Relaxed point defects in GaSe (P63mc)

Each is one defect in a periodic cell, named by the atoms that it adds and removes. Nearby atoms may have rearranged, and its site needn't be the most stable one. Unless it was free, the lattice is the bulk crystal's, which may come from another functional.

Cr in place of one Ga atom (CrGa71Se72, charge -2, atomic moments summing to 3.7 μB), relaxed in r2SCAN+rVV10:
144
Lattice="11.264 0 0 5.632 9.7549 0 0 0 32.175" pbc="T T T"
Ga 3.68 0.004 0.07
Ga 7.516 0.013 0.052
Ga 1.851 3.173 0.068
Ga 5.6 3.227 0.056
Ga 9.349 3.157 0.051
Ga 3.779 6.493 0.052
Ga 7.412 6.506 0.052
Ga 11.224 6.467 0.065
Ga 5.622 9.735 2.326
Ga 3.687 0.001 2.504
Ga 7.524 0.006 2.489
Ga 1.852 3.175 2.501
Ga 5.602 3.228 2.487
Ga 9.356 3.166 2.488
Ga 3.776 6.502 2.489
Ga 7.425 6.507 2.489
Ga 11.226 6.467 2.488
Se 5.609 1.056 3.64
Se 3.724 4.318 3.639
Se 7.487 4.314 3.626
Se 11.232 4.297 3.639
Se 9.348 7.561 3.636
Se 13.116 7.564 3.62
Se 1.861 1.065 3.726
Se 9.358 1.056 3.713
Se 5.601 7.562 3.718
Se 0.017 0.013 6.893
Se 3.773 0.01 6.887
Se 7.523 0.009 6.89
Se 1.894 3.264 6.885
Se 5.648 3.263 6.886
Se 9.405 3.266 6.888
Se 3.768 6.514 6.89
Se 7.529 6.517 6.888
Se 11.283 6.516 6.891
Ga 3.768 2.178 8.036
Ga 7.526 2.179 8.036
Ga 11.281 2.181 8.038
Ga 5.649 5.431 8.035
Ga 9.405 5.432 8.042
Ga 13.157 5.426 8.042
Ga 7.527 8.684 8.039
Ga 11.276 8.683 8.042
Ga 15.035 8.683 8.038
Ga 3.763 2.174 10.469
Ga 7.525 2.178 10.469
Ga 11.279 2.176 10.469
Ga 5.647 5.431 10.468
Ga 9.401 5.431 10.473
Ga 13.151 5.427 10.473
Ga 7.523 8.683 10.469
Ga 11.272 8.682 10.474
Ga 15.032 8.682 10.469
Se 0.014 0.01 11.642
Se 3.766 0.011 11.647
Se 7.525 0.01 11.641
Se 1.89 3.259 11.644
Se 5.644 3.261 11.635
Se 9.404 3.26 11.642
Se 3.77 6.515 11.639
Se 7.523 6.517 11.642
Se 11.278 6.515 11.645
Se 3.776 2.2 14.976
Se 7.532 2.203 14.983
Se 11.287 2.204 14.977
Se 5.657 5.454 14.975
Se 9.409 5.457 14.974
Se 13.162 5.453 14.976
Se 7.533 8.705 14.973
Se 11.284 8.702 14.978
Se 15.043 8.703 14.98
Ga 0.028 0.033 16.138
Ga 3.776 0.032 16.142
Ga 7.532 0.029 16.139
Ga 1.902 3.285 16.141
Ga 5.652 3.286 16.141
Ga 9.413 3.29 16.14
Ga 3.779 6.531 16.139
Ga 7.534 6.538 16.14
Ga 11.287 6.534 16.141
Ga 0.025 0.019 18.568
Ga 3.772 0.017 18.571
Ga 7.533 0.019 18.569
Ga 1.895 3.271 18.57
Ga 5.65 3.27 18.572
Ga 9.416 3.27 18.571
Ga 3.775 6.528 18.569
Ga 7.533 6.528 18.57
Ga 11.287 6.525 18.569
Se 3.77 2.187 19.732
Se 7.533 2.19 19.727
Se 11.287 2.184 19.736
Se 5.652 5.446 19.727
Se 9.411 5.442 19.728
Se 13.161 5.443 19.731
Se 7.528 8.694 19.737
Se 11.285 8.694 19.73
Se 15.042 8.696 19.734
Se 5.625 3.242 23.021
Se 9.379 3.243 23.018
Se 13.135 3.244 23.018
Se 3.75 6.496 23.016
Se 7.501 6.496 23.018
Se 11.257 6.497 23.007
Se 9.38 9.748 23.017
Se 13.136 9.747 23.016
Se 16.89 9.749 23.027
Ga 1.876 1.079 24.191
Ga 5.628 1.074 24.188
Ga 9.378 1.078 24.191
Ga 3.749 4.33 24.188
Ga 7.504 4.329 24.19
Ga 11.258 4.333 24.184
Ga 5.627 7.578 24.191
Ga 9.383 7.578 24.185
Ga 13.134 7.578 24.182
Ga 1.877 1.082 26.624
Ga 5.627 1.077 26.621
Ga 9.379 1.081 26.624
Ga 3.747 4.334 26.622
Ga 7.503 4.331 26.624
Ga 11.26 4.332 26.618
Ga 5.628 7.58 26.624
Ga 9.383 7.584 26.618
Ga 13.134 7.582 26.614
Se 5.622 3.244 27.775
Se 9.381 3.248 27.775
Se 13.135 3.249 27.776
Se 7.506 6.499 27.775
Se 11.259 6.499 27.771
Se 15.009 6.501 27.772
Se 9.383 9.748 27.776
Se 13.133 9.746 27.771
Se 16.891 9.751 27.772
Se 9.23 1.125 30.942
Se 5.595 7.414 30.937
Se 1.935 1.109 31.007
Se 5.591 1.05 31.107
Se 3.712 4.307 31.107
Se 7.482 4.312 31.111
Se 11.233 4.294 31.109
Se 9.343 7.567 31.115
Se 13.112 7.562 31.121
Cr 16.83 9.705 31.982

Cr in place of one Ga atom (CrGa71Se72, atomic moments summing to 2.6 μB), relaxed in r2SCAN+rVV10:
144
Lattice="11.264 0 0 5.632 9.7549 0 0 0 32.175" pbc="T T T"
Ga 5.607 3.223 0.053
Ga 9.359 3.219 0.053
Ga 13.114 3.22 0.053
Ga 7.478 6.47 0.054
Ga 11.24 6.47 0.053
Ga 14.994 6.473 0.053
Ga 9.359 9.729 0.052
Ga 13.119 9.729 0.052
Ga 16.867 9.728 0.051
Ga 5.605 3.224 2.484
Ga 9.361 3.217 2.484
Ga 13.114 3.218 2.485
Ga 7.476 6.472 2.486
Ga 11.242 6.469 2.485
Ga 14.997 6.474 2.485
Ga 9.356 9.734 2.483
Ga 13.123 9.733 2.483
Ga 16.868 9.73 2.483
Se 1.847 1.056 3.65
Se 5.609 1.057 3.638
Se 3.727 4.306 3.645
Se 7.485 4.303 3.644
Se 11.238 4.302 3.644
Se 5.605 7.566 3.646
Se 9.359 7.561 3.632
Se 13.12 7.564 3.637
Se 9.366 1.056 3.652
Se 3.767 0.013 6.874
Se 7.524 0.024 6.888
Se 5.64 3.275 6.88
Se 7.511 6.525 6.852
Se 11.271 6.542 6.876
Se 15.03 6.528 6.881
Se 11.281 0.07 6.961
Se 9.439 3.263 6.966
Se 13.112 3.254 6.975
Ga 3.768 2.178 8.037
Ga 7.52 2.197 8.037
Ga 5.645 5.442 8.036
Ga 9.385 5.464 8.025
Ga 13.144 5.454 8.037
Ga 7.524 8.677 8.027
Ga 11.275 8.7 8.042
Ga 15.037 8.693 8.038
Ga 11.272 2.191 8.313
Ga 9.37 5.519 10.449
Ga 3.768 2.164 10.464
Ga 7.502 2.197 10.468
Ga 5.644 5.442 10.473
Ga 13.128 5.465 10.464
Ga 7.562 8.636 10.452
Ga 11.294 8.713 10.475
Ga 15.025 8.668 10.468
Cr 11.176 2.127 10.878
Se 3.77 0.011 11.635
Se 7.545 0.036 11.642
Se 1.898 3.287 11.609
Se 5.627 3.276 11.644
Se 11.266 6.548 11.635
Se 15.02 6.509 11.644
Se 9.302 3.41 11.658
Se 7.509 6.52 11.659
Se 5.701 9.615 11.672
Se 3.777 2.2 14.966
Se 7.536 2.203 14.972
Se 11.287 2.2 14.976
Se 5.659 5.457 14.963
Se 9.413 5.457 14.963
Se 13.164 5.454 14.962
Se 7.537 8.703 14.962
Se 11.29 8.704 14.972
Se 15.044 8.704 14.965
Ga 0.03 0.027 16.127
Ga 3.777 0.033 16.128
Ga 7.538 0.034 16.131
Ga 1.904 3.291 16.127
Ga 5.654 3.291 16.125
Ga 9.412 3.295 16.131
Ga 3.78 6.536 16.123
Ga 7.537 6.539 16.125
Ga 11.29 6.536 16.128
Ga 0.03 0.029 18.559
Ga 3.774 0.03 18.559
Ga 7.537 0.031 18.562
Ga 1.899 3.285 18.558
Ga 5.653 3.289 18.558
Ga 9.416 3.293 18.562
Ga 3.78 6.54 18.555
Ga 7.537 6.542 18.557
Ga 11.288 6.537 18.558
Se 3.775 2.198 19.715
Se 7.535 2.203 19.713
Se 11.288 2.196 19.718
Se 5.658 5.458 19.715
Se 9.411 5.458 19.722
Se 13.166 5.453 19.715
Se 7.533 8.703 19.727
Se 11.286 8.703 19.716
Se 15.048 8.704 19.72
Se 5.626 3.243 23
Se 9.38 3.243 23.003
Se 13.136 3.244 23.004
Se 7.502 6.497 23.001
Se 11.259 6.498 22.997
Se 15.012 6.498 22.998
Se 9.382 9.747 23
Se 13.136 9.747 22.996
Se 16.89 9.748 23.01
Ga 1.878 1.078 24.164
Ga 5.63 1.076 24.159
Ga 9.376 1.077 24.163
Ga 3.752 4.333 24.16
Ga 7.503 4.33 24.159
Ga 11.258 4.334 24.16
Ga 5.626 7.578 24.162
Ga 9.383 7.58 24.159
Ga 13.137 7.582 24.159
Ga 1.878 1.078 26.594
Ga 5.63 1.076 26.591
Ga 9.38 1.077 26.593
Ga 3.752 4.332 26.591
Ga 7.504 4.33 26.59
Ga 11.26 4.332 26.592
Ga 5.627 7.581 26.592
Ga 9.382 7.582 26.591
Ga 13.139 7.583 26.591
Se 9.38 3.244 27.75
Se 11.26 6.499 27.749
Se 5.628 9.749 27.749
Se 1.873 3.246 27.751
Se 5.627 3.244 27.75
Se 3.751 6.497 27.753
Se 7.503 6.496 27.751
Se 9.384 9.748 27.753
Se 13.136 9.748 27.754
Se 1.851 1.056 31.066
Se 5.608 1.057 31.069
Se 9.361 1.057 31.063
Se 3.73 4.305 31.07
Se 7.484 4.305 31.067
Se 11.238 4.304 31.068
Se 5.606 7.56 31.068
Se 9.359 7.558 31.075
Se 13.118 7.56 31.071

Ru in place of one Se atom (Ga72RuSe71, charge -2), loosely relaxed in r2SCAN+rVV10:
144
Lattice="11.264 0 0 5.632 9.7549 0 0 0 32.175" pbc="T T T"
Ga 5.602 3.225 0.275
Ga 9.358 3.2 0.317
Ga 13.106 3.2 0.311
Ga 7.464 6.488 0.321
Ga 11.233 6.463 0.296
Ga 15.003 6.487 0.325
Ga 9.338 9.735 0.313
Ga 13.127 9.736 0.32
Ga 16.865 9.727 0.262
Ga 5.606 3.232 2.693
Ga 11.238 6.463 2.717
Ga 16.867 9.728 2.699
Ga 1.835 3.178 2.755
Ga 9.366 3.187 2.763
Ga 7.458 6.504 2.766
Ga 15.013 6.508 2.769
Ga 9.32 9.737 2.757
Ga 13.15 9.74 2.765
Se 5.601 1.07 3.843
Se 3.727 4.303 3.844
Se 7.477 4.307 3.859
Se 11.236 4.306 3.875
Se 9.368 7.555 3.869
Se 13.105 7.559 3.872
Se 1.783 1.015 3.978
Se 9.432 1.019 3.985
Se 5.609 7.644 3.984
Ru 16.868 9.727 6.045
Se 3.776 0.005 6.852
Se 7.489 0.006 6.853
Se 1.892 3.262 6.858
Se 5.64 3.254 6.855
Se 9.374 3.274 6.881
Se 3.748 6.473 6.854
Se 7.526 6.477 6.88
Se 11.269 6.504 6.877
Ga 11.266 1.773 7.655
Ga 15.325 8.841 7.666
Ga 7.18 8.866 7.657
Ga 3.756 2.167 7.969
Ga 7.515 2.167 7.98
Ga 5.634 5.422 7.979
Ga 9.385 5.416 8.017
Ga 13.157 5.405 8.001
Ga 11.263 8.689 8
Ga 11.264 2.07 10.153
Ga 7.431 8.72 10.154
Ga 15.088 8.709 10.163
Ga 3.758 2.168 10.389
Ga 7.501 2.167 10.399
Ga 5.629 5.411 10.399
Ga 9.386 5.419 10.423
Ga 13.136 5.416 10.413
Ga 11.262 8.664 10.413
Se 9.437 3.21 11.485
Se 13.095 3.211 11.485
Se 7.499 6.569 11.485
Se 15.022 6.56 11.492
Se 9.333 9.733 11.488
Se 13.192 9.727 11.493
Se 5.63 9.751 11.523
Se 5.631 3.25 11.588
Se 11.266 6.502 11.601
Se 3.785 2.205 14.818
Se 7.54 2.206 14.816
Se 11.296 2.206 14.814
Se 5.664 5.457 14.808
Se 9.412 5.453 14.815
Se 13.177 5.453 14.815
Se 7.541 8.707 14.81
Se 11.295 8.714 14.814
Se 15.052 8.704 14.807
Ga 0.033 0.035 15.962
Ga 3.781 0.036 15.967
Ga 7.551 0.036 15.96
Ga 1.908 3.288 15.972
Ga 5.664 3.295 15.965
Ga 9.421 3.288 15.97
Ga 3.792 6.541 15.966
Ga 7.537 6.543 15.968
Ga 11.295 6.541 15.956
Ga 0.035 0.04 18.403
Ga 3.782 0.041 18.404
Ga 7.551 0.04 18.397
Ga 1.908 3.293 18.41
Ga 5.666 3.296 18.404
Ga 9.421 3.294 18.408
Ga 3.791 6.548 18.407
Ga 7.54 6.547 18.409
Ga 11.296 6.543 18.396
Se 3.787 2.207 19.582
Se 7.541 2.205 19.58
Se 11.294 2.205 19.587
Se 5.663 5.457 19.587
Se 9.419 5.462 19.583
Se 13.172 5.462 19.581
Se 7.541 8.712 19.59
Se 11.298 8.712 19.572
Se 15.052 8.713 19.586
Se 11.263 6.499 23.043
Se 9.389 9.745 23.048
Se 13.137 9.746 23.049
Se 1.875 3.247 23.055
Se 5.631 3.246 23.057
Se 9.387 3.249 23.055
Se 3.753 6.497 23.053
Se 7.512 6.497 23.053
Se 5.632 9.749 23.06
Ga 1.886 1.077 24.219
Ga 5.632 1.076 24.22
Ga 9.38 1.08 24.217
Ga 3.755 4.332 24.223
Ga 7.51 4.332 24.224
Ga 11.265 4.339 24.219
Ga 5.635 7.577 24.22
Ga 9.392 7.581 24.22
Ga 13.137 7.58 24.218
Ga 1.888 1.077 26.659
Ga 5.634 1.076 26.662
Ga 9.38 1.081 26.656
Ga 3.758 4.329 26.663
Ga 7.512 4.331 26.664
Ga 11.266 4.335 26.66
Ga 5.635 7.576 26.659
Ga 9.391 7.581 26.662
Ga 13.142 7.581 26.659
Se 1.876 3.245 27.823
Se 5.633 3.244 27.828
Se 9.389 3.244 27.824
Se 3.754 6.496 27.825
Se 7.51 6.497 27.828
Se 11.267 6.498 27.83
Se 9.39 9.745 27.83
Se 13.14 9.747 27.827
Se 5.631 9.75 27.812
Se 5.604 1.043 31.308
Se 1.851 1.056 31.267
Se 9.352 1.058 31.271
Se 3.713 4.319 31.311
Se 7.493 4.319 31.311
Se 11.232 4.295 31.305
Se 5.602 7.553 31.275
Se 9.352 7.56 31.314
Se 13.118 7.562 31.32

Ru in place of one Se atom (Ga72RuSe71, atomic moments summing to 1.9 μB), loosely relaxed in r2SCAN+rVV10:
144
Lattice="11.264 0 0 5.632 9.7549 0 0 0 32.175" pbc="T T T"
Ga 5.596 3.214 2.427
Ga 9.352 3.213 2.427
Ga 13.105 3.213 2.427
Ga 7.473 6.463 2.426
Ga 11.229 6.461 2.425
Ga 14.983 6.463 2.426
Ga 9.347 9.718 2.425
Ga 13.109 9.716 2.425
Ga 16.86 9.716 2.427
Se 1.842 1.047 3.589
Se 5.598 1.045 3.583
Se 9.352 1.047 3.589
Se 3.72 4.298 3.589
Se 7.476 4.298 3.589
Se 11.23 4.299 3.59
Se 5.597 7.549 3.588
Se 9.353 7.55 3.584
Se 13.106 7.549 3.586
Se 0.011 0.009 6.991
Se 3.766 0.011 6.981
Se 7.514 0.01 6.984
Se 1.889 3.262 6.983
Se 5.641 3.262 6.979
Se 9.396 3.261 6.986
Se 3.765 6.513 6.992
Se 7.517 6.51 6.983
Se 11.276 6.513 6.984
Ga 3.765 2.176 8.147
Ga 7.513 2.177 8.148
Ga 9.396 5.429 8.147
Ga 7.523 8.677 8.149
Ga 11.275 2.179 8.151
Ga 5.642 5.423 8.152
Ga 13.149 5.426 8.151
Ga 11.27 8.68 8.151
Ga 15.021 8.684 8.153
Ga 3.766 2.177 10.582
Ga 7.515 2.178 10.581
Ga 11.273 2.178 10.585
Ga 5.643 5.426 10.586
Ga 9.394 5.426 10.58
Ga 13.149 5.428 10.584
Ga 7.518 8.68 10.583
Ga 11.272 8.683 10.586
Ga 15.023 8.686 10.586
Se 0.009 0.01 11.743
Se 3.762 0.011 11.742
Se 7.519 0.015 11.748
Se 1.891 3.263 11.741
Se 5.643 3.262 11.747
Se 9.393 3.261 11.74
Se 3.766 6.516 11.739
Se 7.522 6.513 11.744
Se 11.271 6.513 11.74
Se 3.83 2.219 15.027
Se 11.307 2.225 14.983
Se 13.181 5.521 15.016
Se 11.298 8.74 15.038
Se 7.6 2.238 15.144
Se 9.428 5.43 15.126
Se 5.669 5.472 15.054
Se 7.51 8.744 15.118
Se 15.083 8.772 15.13
Ga 1.918 3.321 16.085
Ga 3.794 0.06 16.212
Ga 5.68 3.312 16.23
Ga 3.8 6.572 16.209
Ga 7.544 6.551 16.223
Ga 11.302 6.584 16.21
Ga 7.527 0.054 16.256
Ga 11.308 0.146 16.326
Ga 9.515 3.266 16.351
Ga 13.114 3.305 18.497
Ga 3.775 0.035 18.639
Ga 7.538 6.538 18.639
Ga 3.807 6.589 18.637
Ga 11.277 6.577 18.637
Ga 7.527 0.052 18.68
Ga 5.694 3.301 18.66
Ga 11.299 0.411 18.784
Ga 9.781 3.113 18.815
Se 3.698 2.215 19.774
Se 7.601 2.223 19.795
Se 9.434 5.442 19.764
Se 5.655 5.463 19.807
Se 13.154 5.452 19.758
Se 7.52 8.728 19.757
Se 11.275 8.725 19.821
Se 15.073 8.764 19.784
Ru 11.74 2.383 20.349
Se 13.023 3.168 22.832
Se 5.6 3.201 22.861
Se 9.385 3.211 22.856
Se 7.495 6.471 22.866
Se 11.238 6.467 22.883
Se 14.975 6.476 22.862
Se 9.357 9.725 22.884
Se 13.114 9.72 22.885
Se 16.869 9.749 22.854
Ga 5.606 1.043 24.044
Ga 9.356 1.053 24.039
Ga 3.717 4.295 23.969
Ga 7.483 4.3 24.008
Ga 5.61 7.549 24.005
Ga 9.365 7.557 24.039
Ga 13.107 7.559 24.045
Ga 1.852 1.02 24.062
Ga 11.215 4.319 24.06
Ga 3.691 4.281 26.418
Ga 7.493 4.295 26.443
Ga 5.606 7.568 26.443
Ga 5.603 1.042 26.468
Ga 1.847 1.051 26.491
Ga 9.363 1.054 26.469
Ga 11.229 4.303 26.487
Ga 9.362 7.555 26.466
Ga 13.103 7.563 26.467
Se 5.589 3.23 27.583
Se 9.352 3.216 27.638
Se 13.104 3.218 27.641
Se 3.727 6.452 27.579
Se 7.475 6.465 27.604
Se 11.233 6.471 27.64
Se 9.356 9.716 27.64
Se 13.117 9.726 27.635
Se 16.864 9.717 27.638
Se 1.842 1.045 31
Se 5.597 1.043 31.004
Se 9.351 1.044 31.001
Se 3.717 4.295 31.002
Se 7.475 4.295 31.001
Se 11.228 4.298 30.999
Se 5.596 7.548 31.002
Se 9.352 7.547 31.003
Se 13.105 7.547 31.003
Ga 5.595 3.212 32.165
Ga 9.352 3.211 32.165
Ga 13.102 3.211 32.166
Ga 7.472 6.461 32.164
Ga 11.227 6.46 32.166
Ga 14.982 6.461 32.165
Ga 9.347 9.715 32.165
Ga 13.108 9.714 32.166
Ga 16.86 9.716 32.166

Ru in place of one Se atom (Ga72RuSe71, charge -1, atomic moments summing to 1 μB), loosely relaxed in r2SCAN+rVV10:
144
Lattice="11.264 0 0 5.632 9.7549 0 0 0 32.175" pbc="T T T"
Ga 5.603 3.224 0.211
Ga 9.358 3.209 0.224
Ga 13.101 3.202 0.228
Ga 7.464 6.482 0.227
Ga 11.228 6.46 0.22
Ga 14.997 6.481 0.223
Ga 9.333 9.733 0.229
Ga 13.125 9.728 0.222
Ga 16.863 9.724 0.181
Ga 5.603 3.222 2.635
Ga 11.232 6.461 2.647
Ga 16.867 9.729 2.608
Ga 9.36 3.214 2.664
Ga 13.101 3.204 2.667
Ga 7.468 6.483 2.665
Ga 14.988 6.481 2.661
Ga 9.334 9.729 2.666
Ga 13.115 9.722 2.658
Se 9.388 1.03 3.839
Se 5.597 1.056 3.789
Se 3.724 4.302 3.789
Se 7.478 4.308 3.797
Se 11.233 4.301 3.809
Se 5.595 7.605 3.845
Se 9.355 7.556 3.798
Se 13.107 7.556 3.8
Se 1.802 1.029 3.86
Ru 16.86 9.713 6.221
Se 3.757 0.011 6.846
Se 5.65 3.263 6.832
Se 11.256 6.499 6.84
Se 14.995 6.491 6.845
Se 13.126 9.738 6.839
Se 1.889 3.247 6.85
Se 9.415 3.212 6.879
Se 7.489 6.548 6.881
Ga 11.333 1.809 7.835
Ga 15.272 8.812 7.795
Ga 7.249 8.902 7.852
Ga 7.51 2.144 7.965
Ga 3.772 2.177 7.967
Ga 5.613 5.432 7.971
Ga 9.374 5.411 7.98
Ga 13.133 5.405 7.991
Ga 11.253 8.674 7.989
Ga 11.28 2.082 10.285
Ga 7.447 8.725 10.299
Ga 15.051 8.688 10.259
Ga 3.767 2.171 10.39
Ga 7.499 2.156 10.386
Ga 5.619 5.42 10.391
Ga 9.375 5.413 10.398
Ga 13.126 5.414 10.411
Ga 11.254 8.662 10.41
Se 9.418 3.219 11.496
Se 13.124 3.223 11.523
Se 7.501 6.546 11.506
Se 15.01 6.534 11.523
Se 13.166 9.734 11.522
Se 9.357 9.752 11.53
Se 5.638 3.258 11.57
Se 11.249 6.497 11.584
Se 16.873 9.742 11.59
Se 3.791 2.213 14.861
Se 7.542 2.212 14.86
Se 11.298 2.213 14.863
Se 5.666 5.463 14.855
Se 9.417 5.463 14.86
Se 13.178 5.463 14.86
Se 7.544 8.713 14.862
Se 11.298 8.717 14.865
Se 15.05 8.714 14.863
Ga 0.035 0.044 16.016
Ga 3.787 0.047 16.017
Ga 7.547 0.048 16.018
Ga 1.914 3.297 16.016
Ga 5.668 3.301 16.016
Ga 9.421 3.297 16.017
Ga 3.793 6.547 16.017
Ga 7.541 6.547 16.017
Ga 11.299 6.545 16.014
Ga 0.039 0.049 18.454
Ga 3.789 0.052 18.452
Ga 7.553 0.052 18.453
Ga 1.916 3.3 18.454
Ga 5.671 3.301 18.451
Ga 9.428 3.299 18.454
Ga 11.304 6.547 18.452
Ga 3.796 6.554 18.453
Ga 7.547 6.554 18.454
Se 3.791 2.216 19.625
Se 7.547 2.216 19.625
Se 11.302 2.214 19.628
Se 5.669 5.465 19.624
Se 9.422 5.466 19.625
Se 13.181 5.466 19.625
Se 7.546 8.72 19.627
Se 11.301 8.719 19.617
Se 15.057 8.719 19.627
Se 1.88 3.241 23.069
Se 5.633 3.241 23.063
Se 9.39 3.241 23.072
Se 3.757 6.495 23.064
Se 7.515 6.492 23.063
Se 11.266 6.493 23.058
Se 5.632 9.745 23.071
Se 9.39 9.746 23.06
Se 13.145 9.742 23.059
Ga 1.885 1.071 24.232
Ga 5.638 1.073 24.225
Ga 9.384 1.071 24.235
Ga 3.76 4.328 24.228
Ga 7.51 4.327 24.229
Ga 11.269 4.333 24.23
Ga 5.639 7.575 24.229
Ga 9.394 7.58 24.225
Ga 13.142 7.577 24.226
Ga 1.888 1.073 26.67
Ga 5.631 1.074 26.667
Ga 9.384 1.071 26.672
Ga 3.76 4.324 26.667
Ga 7.513 4.329 26.668
Ga 11.266 4.334 26.668
Ga 5.637 7.575 26.667
Ga 9.394 7.576 26.666
Ga 13.141 7.577 26.667
Se 1.877 3.244 27.829
Se 5.636 3.242 27.833
Se 9.389 3.242 27.829
Se 3.755 6.491 27.829
Se 7.514 6.495 27.833
Se 11.267 6.493 27.84
Se 5.637 9.743 27.829
Se 9.39 9.738 27.836
Se 13.138 9.742 27.833
Se 5.598 1.044 31.239
Se 1.841 1.054 31.196
Se 9.357 1.058 31.199
Se 3.713 4.308 31.238
Se 7.488 4.313 31.231
Se 11.234 4.296 31.224
Se 5.602 7.557 31.2
Se 9.351 7.561 31.239
Se 13.11 7.555 31.234

Pd in place of one Ga atom (Ga71PdSe72, charge -1), relaxed in r2SCAN+rVV10:
144
Lattice="11.264 0 0 5.632 9.7549 0 0 0 32.175" pbc="T T T"
Ga 9.289 3.245 0.027
Ga 7.465 6.4 0.038
Ga 14.916 6.399 0.008
Ga 13.013 9.693 0.004
Ga 5.566 3.208 0.06
Ga 11.221 6.462 0.056
Ga 16.627 9.591 0.14
Ga 13.049 3.163 0.18
Ga 9.271 9.699 0.179
Ga 7.53 0.01 2.418
Pd 0.305 0.168 2.396
Ga 9.321 3.279 2.447
Ga 3.794 6.5 2.422
Ga 5.609 3.226 2.499
Ga 7.508 6.411 2.459
Ga 11.293 6.509 2.49
Ga 3.687 0.001 2.616
Ga 1.85 3.173 2.617
Se 9.46 1.099 3.376
Se 5.695 7.625 3.392
Se 5.686 1.06 3.643
Se 11.212 4.343 3.641
Se 3.772 4.376 3.638
Se 9.38 7.523 3.641
Se 13.189 7.602 3.604
Se 7.47 4.294 3.671
Se 2.032 1.161 3.942
Se 0.022 0.016 6.858
Se 3.789 0.004 6.895
Se 7.548 0.018 6.875
Se 1.896 3.283 6.897
Se 5.653 3.265 6.883
Se 9.411 3.262 6.872
Se 3.788 6.532 6.876
Se 7.528 6.524 6.872
Se 11.292 6.523 6.886
Ga 3.773 2.18 8.03
Ga 7.533 2.182 8.03
Ga 11.283 2.174 8.028
Ga 5.655 5.435 8.029
Ga 9.405 5.433 8.023
Ga 13.175 5.449 8.037
Ga 7.523 8.689 8.027
Ga 11.303 8.69 8.038
Ga 15.053 8.694 8.034
Ga 3.767 2.177 10.462
Ga 7.529 2.18 10.463
Ga 11.285 2.178 10.46
Ga 5.651 5.433 10.463
Ga 9.406 5.433 10.458
Ga 13.163 5.434 10.468
Ga 7.527 8.687 10.46
Ga 11.286 8.685 10.469
Ga 15.043 8.687 10.466
Se 0.025 0.016 11.637
Se 3.773 0.013 11.634
Se 7.533 0.014 11.637
Se 1.895 3.265 11.634
Se 5.648 3.263 11.627
Se 9.411 3.266 11.628
Se 3.777 6.521 11.636
Se 7.531 6.521 11.629
Se 11.283 6.517 11.634
Se 3.78 2.198 14.968
Se 7.54 2.2 14.975
Se 11.293 2.197 14.962
Se 5.661 5.454 14.964
Se 9.415 5.451 14.964
Se 13.169 5.45 14.964
Se 7.536 8.7 14.958
Se 11.291 8.701 14.97
Se 15.049 8.701 14.964
Ga 0.032 0.03 16.124
Ga 3.777 0.029 16.126
Ga 7.542 0.028 16.129
Ga 1.902 3.285 16.126
Ga 5.657 3.289 16.128
Ga 9.423 3.287 16.129
Ga 3.783 6.536 16.125
Ga 7.54 6.538 16.125
Ga 11.292 6.532 16.126
Ga 0.031 0.027 18.557
Ga 3.776 0.025 18.559
Ga 7.54 0.026 18.561
Ga 1.9 3.283 18.558
Ga 5.656 3.288 18.561
Ga 9.421 3.287 18.561
Ga 3.783 6.538 18.557
Ga 7.539 6.541 18.558
Ga 11.29 6.535 18.556
Se 3.777 2.194 19.716
Se 7.538 2.198 19.715
Se 11.291 2.192 19.722
Se 5.66 5.457 19.721
Se 9.413 5.453 19.722
Se 13.168 5.452 19.717
Se 7.533 8.701 19.729
Se 11.289 8.7 19.719
Se 15.05 8.701 19.725
Se 5.618 3.24 23.032
Se 9.372 3.239 23.03
Se 13.128 3.242 23.027
Se 7.493 6.495 23.029
Se 11.253 6.496 23.027
Se 15.004 6.497 23.025
Se 9.374 9.744 23.024
Se 13.129 9.743 23.024
Se 16.881 9.744 23.029
Ga 1.866 1.074 24.192
Ga 5.623 1.07 24.194
Ga 9.372 1.072 24.196
Ga 3.741 4.332 24.193
Ga 7.497 4.327 24.195
Ga 11.251 4.329 24.192
Ga 5.617 7.578 24.196
Ga 9.375 7.579 24.192
Ga 13.13 7.58 24.196
Ga 1.86 1.072 26.625
Ga 5.616 1.069 26.627
Ga 9.375 1.072 26.628
Ga 3.735 4.326 26.627
Ga 7.494 4.325 26.629
Ga 11.252 4.324 26.625
Ga 5.617 7.582 26.628
Ga 9.371 7.581 26.626
Ga 13.128 7.578 26.63
Se 5.612 3.238 27.777
Se 9.373 3.239 27.781
Se 13.125 3.234 27.785
Se 7.493 6.494 27.78
Se 11.246 6.491 27.778
Se 15.006 6.492 27.783
Se 9.366 9.746 27.785
Se 13.127 9.746 27.783
Se 16.881 9.745 27.79
Se 7.414 4.272 30.984
Se 13.068 7.528 31.004
Se 5.479 1.036 31.089
Se 9.264 1.054 31.053
Se 3.642 4.209 31.082
Se 11.228 4.278 31.1
Se 5.556 7.48 31.062
Se 9.33 7.561 31.106
Se 1.711 0.977 31.245
